Relaxed structures: Pm-3m YbIn(110) on Im-3m W(110)

2 cells of YbIn(110) on 6 of W(110), with [1-10] along [1-1-1]; the film is strained by +3.4% and +3.4% in the plane and −1.5% along its normal. The learned potential PET-MAD placed the film on the substrate, for up to three pairs of terminations. DFT then relaxed up to 6 Å on each side of the interface, with the rest of the substrate held and the rest of the film rigid, and the same atoms of each slab alone.

The interface (10 In, 36 W and 10 Yb atoms), relaxed in r2SCAN+rVV10:
56
Lattice="-5.4713 0 0 0 -7.7376 0 0 0 38.4" pbc="T T F"
W -4.559 -6.445 6.936
W -1.823 -6.445 6.936
W -5.47 -3.866 6.936
W -2.735 -3.866 6.936
W -3.647 -1.287 6.936
W -0.911 -1.287 6.936
W -5.47 -7.736 9.087
W -2.734 -7.736 9.087
W -3.646 -5.157 9.087
W -0.911 -5.157 9.087
W -4.558 -2.578 9.087
W -1.823 -2.578 9.087
W -4.559 -6.448 11.315
W -1.824 -6.448 11.315
W -2.736 -3.869 11.315
W 0 -3.869 11.315
W -3.647 -1.29 11.315
W -0.912 -1.29 11.315
W -3.648 -5.158 13.544
W -0.912 -5.158 13.547
W -1.821 -2.576 13.547
W -0.003 -0.002 13.547
W -4.558 -2.577 13.55
W -2.737 -0.001 13.551
W -4.565 -6.454 15.783
W -1.811 -6.457 15.786
W -2.731 -3.861 15.783
W -0.013 -3.858 15.786
W -3.648 -1.288 15.785
W -0.912 -1.288 15.794
W -3.647 -5.157 17.87
W -2.704 -7.694 18.017
W -4.591 -2.62 18.017
W -1.888 -2.575 18.005
W -5.407 0 18.005
W -0.912 -5.156 18.052
In -1.026 -6.943 20.504
In -0.802 -3.366 20.504
Yb -3.65 -1.285 20.599
Yb -3.651 -5.155 20.672
Yb -0.916 -1.284 23.143
Yb -0.916 -5.153 23.213
In -3.656 -7.104 23.256
In -3.648 -3.202 23.256
In -0.914 -7.087 25.863
Yb -3.65 -5.153 25.863
In -0.914 -3.218 25.863
Yb -3.65 -1.284 25.863
Yb -0.915 -5.156 28.494
Yb -0.915 -1.287 28.494
In -3.648 -7.088 28.658
In -3.648 -3.219 28.658
In -0.916 -7.09 31.162
In -0.916 -3.221 31.162
Yb -3.65 -5.155 31.348
Yb -3.65 -1.286 31.348

The strained slab of Pm-3m YbIn(110) alone (10 In and 10 Yb atoms), relaxed in r2SCAN+rVV10:
20
Lattice="-5.4713 0 0 0 -7.7376 0 0 0 24" pbc="T T F"
In -0.94 -7.062 6.664
Yb -3.693 -5.143 6.691
In -0.94 -3.223 6.665
Yb -3.679 -1.273 6.68
In -3.701 -7.08 9.321
Yb -0.957 -5.143 9.337
In -3.701 -3.205 9.321
Yb -0.956 -1.273 9.322
In -0.914 -7.077 11.995
Yb -3.649 -5.142 11.995
In -0.914 -3.208 11.995
Yb -3.649 -1.273 11.995
Yb -0.915 -5.145 14.626
Yb -0.915 -1.277 14.626
In -3.647 -7.077 14.79
In -3.647 -3.209 14.79
In -0.915 -7.079 17.295
In -0.915 -3.21 17.295
Yb -3.649 -5.144 17.48
Yb -3.649 -1.276 17.48
